Relaxed surfaces of Zr4N2O5 (Aea2)

Miller indices refer to the conventional cell with roughly a = 10.2 Å, b = 10.2 Å, c = 10.1 Å. A slab's termination, or an adsorbate's site, needn't be the most stable one. Unless it was free, the lattice is the bulk crystal's, which may come from another functional.

A (111) slab (16 N, 40 O and 32 Zr atoms), relaxed in r2SCAN with the first 39 atoms held:
88
Lattice="7.2135 0 0 -0.0192 12.5089 0 0 0 25.6906" pbc="T T F"
N 1.777 7.269 10.593
O 5.613 1.055 10.72
O 0.039 4.337 10.663
N 5.562 7.436 10.683
N 7.173 10.288 10.72
O 3.941 10.163 10.764
Zr 3.603 8.136 11.284
Zr 5.551 11.607 11.378
Zr 3.782 2.025 11.526
Zr 5.597 5.327 11.503
Zr 0.165 8.28 11.526
Zr 1.845 11.292 11.465
Zr 0.006 2.301 11.58
Zr 1.738 5.227 11.555
O 0.343 0.226 12.038
N 1.965 3.102 12.039
N 3.587 12.49 12.057
N 5.394 3.243 12.165
O 3.658 5.946 12.216
O 1.997 9.364 12.17
O 0.072 6.196 12.297
O 3.94 8.4 13.393
O 5.682 11.291 13.505
N -0.01 8.464 13.63
O 1.734 11.393 13.563
O 3.688 1.996 13.748
O 1.632 5.145 13.929
O 0.061 2.156 13.956
O 5.68 5.202 13.98
Zr 1.954 9.399 14.235
Zr 3.657 12.342 14.187
Zr 1.999 3.036 14.301
Zr 5.354 3.02 14.412
Zr 3.807 6.186 14.493
Zr 0.06 6.507 14.483
Zr 0.19 12.44 14.493
Zr 5.462 9.423 14.56
O 3.655 4.159 14.952
O 5.35 7.412 15.168
O 1.84 3.094 7.47
O 3.78 0.194 7.581
O 3.637 6.282 7.629
N 0.102 0.048 7.802
O 5.712 3.084 7.861
O 1.396 9.088 8.032
O 5.64 9.261 8.045
O 0.006 6.19 8.146
Zr 1.952 1.009 8.249
Zr 3.701 3.902 8.412
Zr 5.498 1.02 8.511
Zr 1.924 7.124 8.514
Zr 0.316 3.95 8.596
Zr 5.307 7.106 8.608
Zr 0.052 10.574 8.591
Zr 3.825 10.334 8.719
O 3.595 8.318 9.116
O 5.332 11.536 9.248
N 3.53 2.182 9.416
O 2.14 4.901 9.403
O 2.107 11.561 9.367
O 0.533 2.1 9.535
O 4.957 5.115 9.556
O 2.089 0.776 15.236
O 5.257 0.845 15.256
O 2.083 7.484 15.294
N 3.58 10.456 15.267
O 0.337 10.466 15.378
N 1.673 3.196 16.378
O 0.051 0.198 16.506
N 5.604 3.339 16.604
O 5.639 9.403 16.592
O 3.952 5.991 16.652
N 7.157 6.057 16.655
Zr 3.509 3.958 17.077
Zr 5.524 7.492 17.219
Zr 1.773 1.002 17.385
Zr 5.618 1.164 17.369
Zr 0.237 4.087 17.415
Zr 1.968 7.123 17.429
Zr 3.779 10.4 17.443
Zr 0.036 10.652 17.441
O 3.626 1.9 17.839
O 0.413 8.494 17.9
N 1.976 11.486 17.875
N 3.623 8.324 17.962
N 5.409 11.626 18.025
O 2.062 5.125 18.234
O 0.14 1.993 18.328

A (100) slab (16 N, 40 O and 32 Zr atoms), relaxed in r2SCAN with the first 48 atoms held:
88
Lattice="7.2135 0 0 0.0192 7.2135 0 0 0 35.2833" pbc="T T F"
Zr 5.442 1.966 12.403
Zr 5.551 5.32 12.454
Zr 1.934 1.714 12.61
Zr 1.845 5.572 12.661
O 2.065 3.633 13.578
N 7.184 1.758 13.723
O 5.331 3.622 13.696
O 1.978 0.047 13.829
O 3.921 1.602 13.912
N 7.173 5.543 13.911
O 3.941 5.651 13.988
Zr 0.041 3.584 14.83
Zr 0.146 0.146 15.087
Zr 3.788 3.778 15.087
Zr 3.584 0.031 15.344
O 5.661 3.926 16.186
O 0.052 1.978 16.344
O 1.613 3.917 16.262
N 5.562 7.158 16.262
O 3.636 5.321 16.478
N 1.777 7.18 16.45
O 3.638 2.055 16.595
Zr 5.577 1.83 17.513
Zr 1.719 1.93 17.564
Zr 5.335 5.537 17.72
Zr 1.98 5.437 17.771
O 0.041 5.662 18.688
O 0.02 1.714 18.805
N 5.374 3.573 18.833
O 3.669 5.584 18.939
O 5.21 0.31 19.021
N 1.946 3.551 19.021
O 2.045 0.319 19.097
Zr 7.201 3.638 19.94
Zr 0.171 0.171 20.197
Zr 3.763 3.753 20.197
Zr 3.657 7.191 20.453
O 0.324 2.044 21.296
N 3.556 1.936 21.372
O 0.324 5.209 21.372
O 5.594 3.654 21.454
O 1.714 0.015 21.588
N 3.587 5.365 21.56
O 5.662 0.026 21.705
Zr 5.442 1.966 22.622
Zr 5.551 5.32 22.673
Zr 1.934 1.714 22.829
Zr 1.845 5.572 22.88
O 3.643 5.606 6.585
O 0.084 5.633 6.826
Zr 1.917 5.48 7.548
Zr 5.416 5.572 7.479
N 5.374 3.979 8.645
O 7.149 1.624 8.754
N 1.912 4 8.918
O 2.04 6.963 8.901
O 5.295 6.891 9
Zr 7.195 3.424 9.638
Zr 3.76 3.695 9.966
Zr 0.118 0.221 10.068
Zr 3.64 7.182 10.26
N 3.547 1.92 11.086
O 0.261 5.263 11.135
O 0.313 2.026 11.183
O 5.594 3.613 11.225
N 3.577 5.344 11.256
O 1.756 0.043 11.398
O 5.607 0.056 11.58
O 2.01 3.662 23.703
O 5.372 3.649 23.885
N 7.174 1.737 24.027
O 1.977 0.007 24.058
O 3.858 1.657 24.148
O 3.93 5.632 24.1
N 7.163 5.526 24.198
Zr 0.024 3.575 25.023
Zr 3.734 3.827 25.215
Zr 0.144 0.088 25.318
Zr 3.598 7.03 25.646
O 1.679 3.284 26.284
N 5.509 0.394 26.365
O 5.637 3.357 26.382
O 3.552 5.23 26.529
N 1.757 0.373 26.638
Zr 5.514 1.874 27.736
Zr 1.8 1.965 27.805
O 3.681 2.026 28.457
O 0.026 1.999 28.699

A (122) slab (32 N, 80 O and 64 Zr atoms), relaxed in r2SCAN with the first 88 atoms held:
176
Lattice="7.2135 0 0 -0.0192 21.6747 0 0 0 30.2859" pbc="T T F"
N 5.394 7.333 11.8
N -0.01 12.756 11.79
N 7.192 1.682 11.895
O 3.96 1.574 11.971
O 2.064 17.804 12.045
Zr 1.954 13.82 12.118
O 5.229 17.878 12.062
Zr 5.57 3.13 12.17
Zr 1.864 2.851 12.339
Zr 5.462 13.931 12.425
O 0.343 4.395 12.498
N 3.606 4.165 12.582
N 1.777 20.417 12.593
N 5.562 20.602 12.635
N 3.576 15.12 12.813
O 0.344 15.156 12.94
O 1.632 9.643 12.98
O 5.68 9.712 13.014
Zr 3.603 21.439 13.023
Zr 0.06 11.104 13.143
Zr 3.807 10.798 13.24
Zr 0.165 21.643 13.216
O 2.016 1.187 13.542
O 0.039 17.614 13.458
O 5.35 12.161 13.556
O 2.084 12.268 13.606
O 3.688 6.563 13.662
O 0.061 6.774 13.819
Zr 1.999 7.714 13.912
Zr 5.354 7.729 14.023
Zr 5.597 18.795 13.998
Zr 1.738 18.714 14.074
O 3.655 8.972 14.233
O 5.701 3.405 14.302
O 1.753 3.519 14.331
O 5.613 14.471 14.406
O 3.658 19.585 14.515
O 0.072 19.848 14.525
Zr 3.676 4.601 14.673
Zr 0.21 4.779 14.941
Zr 3.782 15.624 14.917
Zr 0.006 15.905 14.894
O 3.96 0.592 14.981
N 1.965 16.8 15.118
N 0.009 0.718 15.191
N 5.394 16.97 15.201
N 7.192 11.319 15.296
O 2.083 5.766 15.446
O 3.96 11.211 15.372
Zr 1.973 1.783 15.519
O 5.248 5.84 15.463
Zr 5.57 12.767 15.571
Zr 1.864 12.488 15.74
Zr 5.481 1.894 15.826
O 0.343 14.032 15.899
N 1.797 8.379 15.994
N 5.581 8.564 16.036
N 3.606 13.802 15.984
N 3.595 3.083 16.214
O 0.363 3.119 16.341
Zr 3.623 9.401 16.424
O 1.632 19.28 16.382
O 5.68 19.349 16.415
Zr 0.06 20.741 16.544
Zr 0.185 9.606 16.618
Zr 3.807 20.435 16.641
O 0.058 5.577 16.859
O 2.016 10.824 16.943
O 5.369 0.124 16.957
O 2.104 0.23 17.007
O 3.688 16.2 17.063
O 0.061 16.411 17.22
Zr 1.999 17.351 17.313
Zr 5.616 6.757 17.399
Zr 5.354 17.366 17.424
Zr 1.757 6.676 17.476
O 3.655 18.609 17.634
O 5.701 13.042 17.703
O 1.753 13.156 17.732
O 5.633 2.434 17.807
O 3.677 7.548 17.916
O 0.091 7.81 17.927
Zr 3.676 14.238 18.074
Zr 3.801 3.587 18.318
Zr 0.026 3.867 18.296
Zr 0.21 14.416 18.342
O 3.96 10.229 18.382
N 1.984 4.762 18.52
O 1.891 5.394 7.273
O 5.576 5.838 7.716
Zr 0.324 6.521 8.165
Zr 3.587 6.565 8.166
O 1.881 7.822 8.207
O 3.772 2.666 8.255
N 0.044 2.842 8.418
Zr 1.972 3.754 8.594
Zr 5.465 3.904 8.876
N 1.94 10.628 9.123
N 5.511 11.1 9.431
N 3.43 5.131 9.476
O 0.604 5.243 9.597
O 4.011 7.972 9.559
O 1.411 21.369 9.62
O 5.661 21.511 9.597
O 7.049 7.794 9.727
Zr 0.065 1.227 9.797
Zr 3.821 1.102 9.936
Zr 0.268 11.72 9.919
Zr 3.556 11.655 9.897
Zr 1.899 8.857 10.085
O 1.986 13.096 10.142
O 3.667 18.555 10.054
O 5.369 2.343 10.181
O 2.082 2.363 10.264
O 0.023 18.718 10.452
Zr 5.526 9.138 10.654
Zr 1.94 19.64 10.655
Zr 5.335 19.675 10.722
O 5.637 4.739 10.836
O 1.791 15.718 10.752
O 3.603 20.952 10.894
O 0.191 10.016 11.018
O 5.612 15.569 10.983
O 3.618 10.005 11.211
Zr 3.649 16.575 11.315
Zr 3.771 6.035 11.457
Zr 0.012 6.239 11.48
Zr 0.162 16.74 11.546
N 1.915 7.089 11.648
O 3.895 12.683 11.694
N 5.417 4.932 18.608
N -0.004 10.378 18.637
N 7.157 20.956 18.745
O 2.097 15.462 18.799
O 5.231 15.536 18.836
O 3.958 20.837 18.754
Zr 5.499 0.718 18.892
Zr 2.003 11.433 18.903
Zr 1.947 0.449 19.17
N 1.666 18.115 19.242
N 3.603 1.721 19.259
O 0.483 1.987 19.253
Zr 5.463 11.545 19.254
N 5.616 18.323 19.408
N 3.604 12.746 19.638
O 0.354 12.834 19.727
Zr 3.506 19.012 19.728
O 1.715 7.31 19.804
O 5.647 7.347 19.857
Zr 0.226 19.213 20.03
Zr 0.05 8.834 20.12
O 0.061 15.331 20.165
Zr 3.681 8.367 20.286
O 5.268 9.745 20.419
O 2.068 9.948 20.415
Zr 2.059 5.38 20.5
O 2.059 20.471 20.51
O 3.733 4.184 20.551
Zr 5.348 5.463 20.575
O 0.095 4.816 20.751
Zr 1.787 16.306 20.804
Zr 5.619 16.432 20.777
O 3.638 17.321 21.02
O 3.662 6.554 21.248
O 5.696 12.061 21.241
O 0.135 17.546 21.464
Zr 0.085 13.619 21.633
Zr 3.826 13.36 21.744
N 2.048 14.564 21.809
N 5.444 14.705 21.96
O 3.681 9.015 22.244
N 0.044 9.295 22.156
Zr 1.887 10.419 22.443
Zr 5.287 10.371 22.351
O 0.748 12.014 22.689
N 3.642 11.616 22.874

A (011) slab (16 N, 40 O and 32 Zr atoms), relaxed in r2SCAN with the first 44 atoms held:
88
Lattice="7.2135 0 0 0 10.2195 0 0 0 27.9312" pbc="T T F"
N 1.965 1.176 11.107
N 5.394 1.364 11.128
Zr 0.06 5.367 11.14
Zr 0.006 0.257 11.194
O 5.35 6.501 11.177
O 2.084 6.618 11.189
O 5.613 8.962 11.209
Zr 3.782 0 11.308
Zr 3.807 5.11 11.333
O 1.632 3.935 11.473
O 5.68 4.011 11.481
O 0.343 9.044 12.764
O 3.655 3.719 12.877
Zr 5.57 7.743 12.876
N 3.606 8.856 12.92
Zr 1.999 2.426 12.993
O 3.688 1.257 13.14
Zr 5.354 2.477 13.092
N 7.192 6.285 13.099
Zr 1.864 7.536 13.128
O 0.061 1.508 13.218
O 3.96 6.209 13.206
N 1.797 3.746 14.735
N 5.581 3.934 14.713
Zr 3.676 9.963 14.746
Zr 3.623 4.853 14.8
O 2.016 6.367 14.816
O 5.701 8.711 14.795
O 1.753 8.828 14.784
Zr 0.21 0 14.94
Zr 0.185 5.11 14.915
O 2.083 1.099 15.088
O 5.248 1.175 15.079
O 3.96 6.285 16.371
O 0.058 1.391 16.483
N 0.009 6.473 16.527
Zr 1.973 7.587 16.483
Zr 5.616 2.684 16.599
Zr 1.757 2.633 16.699
O 0.091 3.852 16.747
Zr 5.481 7.794 16.735
N 3.595 9.044 16.705
O 3.677 3.602 16.824
O 0.363 9.12 16.813
O 1.857 8.765 7.343
O 1.999 6.184 7.409
N 5.506 4.201 7.492
N 1.869 3.596 7.586
O 5.662 8.973 7.692
Zr 3.551 4.746 7.796
Zr 0.235 4.892 7.77
Zr 3.664 9.935 7.812
Zr 0.351 9.966 7.926
O 2.021 0.95 7.971
O 4.613 1.388 8.216
Zr 1.977 7.398 9.047
O 7.142 1.296 9.21
O 3.891 6.332 9.157
N 0.008 6.437 9.257
Zr 1.756 2.541 9.356
Zr 5.524 2.684 9.42
O 0.086 3.792 9.507
Zr 5.484 7.755 9.494
N 3.533 8.974 9.534
O 0.484 9.008 9.646
O 3.633 3.686 9.678
Zr 0.109 0.18 18.343
N 2.074 1.24 18.27
N 5.306 1.198 18.281
O 2.12 6.448 18.314
Zr 0.084 5.412 18.386
O 5.321 6.343 18.406
Zr 3.725 4.93 18.63
O 5.752 8.818 18.62
O 1.68 3.917 18.674
O 5.71 3.886 18.658
Zr 3.671 9.924 18.814
O 1.488 9.073 19.188
Zr 5.331 2.27 19.935
Zr 2.048 2.289 19.956
O 3.697 3.57 20.14
Zr 2.054 7.405 20.148
Zr 5.344 7.37 20.135
O 0.082 1.635 20.281
N 0.127 6.519 20.277
O 3.709 6.079 20.38
N 3.785 8.66 20.428
O 3.668 1.141 20.498
